Relaxed structures: Ni2SnSb

Films of Ni2SnSb with (11-20) faces were cut to different thicknesses. Each has the bulk's composition, and bare surfaces. Indices refer to the conventional cell of the ordered crystal (P-6m2). The in-plane lattice was held at the bulk's, and all atoms relaxed.

Ni2SnSb (P-6m2), relaxed in r2SCAN+rVV10:
{"group": "P-6m2", "cell": {"a": 3.924, "c": 5.037}, "sites": [["Ni", "2i", "2/3", "1/3", 0.2528], ["Sb", "1d", "1/3", "2/3", 0.5], ["Sn", "1a", 0, 0, 0]]}

The (11-20) surface of Ni2SnSb (P-6m2), 3.9 Å film, relaxed in r2SCAN:
8
Lattice="5.0578 0 0 0 6.8226 0 0 0 14.9618" pbc="T T F"
Sn 0 1.706 6.069
Sb 2.529 5.117 6.206
Ni 1.249 0 7.481
Ni 3.808 0 7.481
Ni 1.249 3.411 7.481
Ni 3.808 3.411 7.481
Sb 2.529 1.706 8.756
Sn 0 5.117 8.893

The (11-20) surface of Ni2SnSb (P-6m2), 3.9 Å film, relaxed in PBEsol:
8
Lattice="5.0262 0 0 0 6.7904 0 0 0 14.9618" pbc="T T F"
Sn 0 1.698 6.069
Sb 2.513 5.093 6.206
Ni 1.241 0 7.481
Ni 3.785 0 7.481
Ni 1.241 3.395 7.481
Ni 3.785 3.395 7.481
Sb 2.513 1.698 8.756
Sn 0 5.093 8.893

The (11-20) surface of Ni2SnSb (P-6m2), 3.9 Å film, relaxed in r2SCAN+rVV10:
8
Lattice="5.0375 0 0 0 6.7967 0 0 0 14.9618" pbc="T T F"
Sn 0 1.699 6.066
Sb 2.519 5.098 6.2
Ni 1.244 0 7.481
Ni 3.793 0 7.481
Ni 1.244 3.398 7.481
Ni 3.793 3.398 7.481
Sb 2.519 1.699 8.762
Sn 0 5.098 8.896

The (11-20) surface of Ni2SnSb (P-6m2), 5.9 Å film, relaxed in r2SCAN:
12
Lattice="5.0578 0 0 0 6.8226 0 0 0 16.9235" pbc="T T F"
Sb 2.529 5.602 6.468
Sn 0 1.21 6.606
Ni 1.265 3.433 6.665
Ni 3.793 3.433 6.665
Sb 2.529 2.231 8.462
Sn 0 4.616 8.462
Ni 1.302 6.778 8.462
Ni 3.756 6.778 8.462
Sn 0 1.21 10.318
Ni 1.265 3.433 10.259
Ni 3.793 3.433 10.259
Sb 2.529 5.602 10.456

The (11-20) surface of Ni2SnSb (P-6m2), 5.9 Å film, relaxed in PBEsol:
12
Lattice="5.0262 0 0 0 6.7904 0 0 0 16.9235" pbc="T T F"
Sb 2.513 5.585 6.484
Sn 0 1.202 6.605
Ni 1.259 3.416 6.657
Ni 3.768 3.416 6.657
Sb 2.513 2.221 8.462
Sn 0 4.584 8.462
Ni 1.29 6.746 8.462
Ni 3.737 6.746 8.462
Sn 0 1.202 10.318
Ni 1.259 3.416 10.267
Ni 3.768 3.416 10.267
Sb 2.513 5.585 10.439

The (11-20) surface of Ni2SnSb (P-6m2), 5.9 Å film, relaxed in r2SCAN+rVV10:
12
Lattice="5.0375 0 0 0 6.7967 0 0 0 16.9235" pbc="T T F"
Sb 2.519 5.59 6.465
Sn 0 1.197 6.601
Ni 1.26 3.419 6.661
Ni 3.778 3.419 6.661
Sb 2.519 2.227 8.462
Sn 0 4.594 8.462
Ni 1.297 6.754 8.462
Ni 3.741 6.754 8.462
Sn 0 1.197 10.323
Ni 1.26 3.419 10.263
Ni 3.778 3.419 10.263
Sb 2.519 5.59 10.459

The (11-20) surface of Ni2SnSb (P-6m2), 7.8 Å film, relaxed in r2SCAN:
16
Lattice="5.0578 0 0 0 6.8226 0 0 0 18.8853" pbc="T T F"
Sb 2.529 5.623 6.413
Sn 0 1.194 6.527
Ni 1.26 3.445 6.644
Ni 3.798 3.445 6.644
Sb 2.529 2.261 8.441
Ni 1.294 6.793 8.424
Ni 3.764 6.793 8.424
Sn 0 4.559 8.507
Sn 0 1.148 10.378
Sb 2.529 5.672 10.444
Ni 1.294 3.382 10.461
Ni 3.764 3.382 10.461
Ni 1.26 0.033 12.241
Ni 3.798 0.033 12.241
Sn 0 4.605 12.358
Sb 2.529 2.212 12.473

The (11-20) surface of Ni2SnSb (P-6m2), 7.8 Å film, relaxed in PBEsol:
16
Lattice="5.0262 0 0 0 6.7904 0 0 0 18.8853" pbc="T T F"
Sb 2.513 5.605 6.44
Sn 0 1.185 6.534
Ni 1.252 3.426 6.637
Ni 3.774 3.426 6.637
Sb 2.513 2.254 8.446
Ni 1.283 6.762 8.433
Ni 3.743 6.762 8.433
Sn 0 4.533 8.506
Sn 0 1.138 10.38
Sb 2.513 5.649 10.439
Ni 1.283 3.367 10.453
Ni 3.743 3.367 10.453
Ni 1.252 0.031 12.248
Ni 3.774 0.031 12.248
Sb 2.513 2.21 12.445
Sn 0 4.58 12.351

The (11-20) surface of Ni2SnSb (P-6m2), 7.8 Å film, relaxed in r2SCAN+rVV10:
16
Lattice="5.0375 0 0 0 6.7967 0 0 0 18.8853" pbc="T T F"
Sb 2.519 5.612 6.416
Sn 0 1.182 6.525
Ni 1.255 3.431 6.645
Ni 3.783 3.431 6.645
Sb 2.519 2.255 8.445
Ni 1.288 6.768 8.429
Ni 3.75 6.768 8.429
Sn 0 4.538 8.51
Sn 0 1.14 10.375
Sb 2.519 5.653 10.44
Ni 1.288 3.369 10.457
Ni 3.75 3.369 10.457
Ni 1.255 0.033 12.241
Ni 3.783 0.033 12.241
Sn 0 4.58 12.36
Sb 2.519 2.214 12.469

The (11-20) surface of Ni2SnSb (P-6m2), 9.8 Å film, relaxed in r2SCAN:
20
Lattice="5.0578 0 0 0 6.8226 0 0 0 20.8471" pbc="T T F"
Sb 2.529 5.618 6.448
Sn 0 1.224 6.515
Ni 1.261 3.452 6.649
Ni 3.797 3.452 6.649
Sb 2.529 2.24 8.418
Ni 1.281 6.799 8.421
Ni 3.777 6.799 8.421
Sn 0 4.571 8.492
Sn 0 1.1 10.424
Ni 1.29 3.386 10.424
Ni 3.768 3.386 10.424
Sb 2.529 5.689 10.424
Sb 2.529 2.24 12.429
Sn 0 4.571 12.355
Ni 1.281 6.799 12.426
Ni 3.777 6.799 12.426
Ni 1.261 3.452 14.198
Ni 3.797 3.452 14.198
Sn 0 1.224 14.332
Sb 2.529 5.618 14.399

The (11-20) surface of Ni2SnSb (P-6m2), 9.8 Å film, relaxed in PBEsol:
20
Lattice="5.0262 0 0 0 6.7904 0 0 0 20.8471" pbc="T T F"
Sn 0 1.213 6.527
Sb 2.513 5.598 6.475
Ni 1.253 3.433 6.646
Ni 3.773 3.433 6.646
Sb 2.513 2.234 8.431
Ni 1.271 6.769 8.432
Ni 3.755 6.769 8.432
Sn 0 4.544 8.497
Sn 0 1.096 10.424
Ni 1.281 3.371 10.424
Ni 3.746 3.371 10.424
Sb 2.513 5.664 10.424
Sn 0 4.544 12.35
Sb 2.513 2.234 12.416
Ni 1.271 6.769 12.415
Ni 3.755 6.769 12.415
Ni 1.253 3.433 14.201
Ni 3.773 3.433 14.201
Sn 0 1.213 14.321
Sb 2.513 5.598 14.372

The (11-20) surface of Ni2SnSb (P-6m2), 9.8 Å film, relaxed in r2SCAN+rVV10:
20
Lattice="5.0375 0 0 0 6.7967 0 0 0 20.8471" pbc="T T F"
Sn 0 1.21 6.518
Sb 2.519 5.605 6.455
Ni 1.256 3.438 6.652
Ni 3.782 3.438 6.652
Sb 2.519 2.234 8.426
Ni 1.275 6.774 8.43
Ni 3.762 6.774 8.43
Sn 0 4.551 8.497
Sn 0 1.096 10.424
Ni 1.284 3.373 10.424
Ni 3.754 3.373 10.424
Sb 2.519 5.668 10.424
Sb 2.519 2.234 12.421
Sn 0 4.551 12.35
Ni 1.275 6.774 12.417
Ni 3.762 6.774 12.417
Ni 1.256 3.438 14.195
Ni 3.782 3.438 14.195
Sn 0 1.21 14.33
Sb 2.519 5.605 14.392
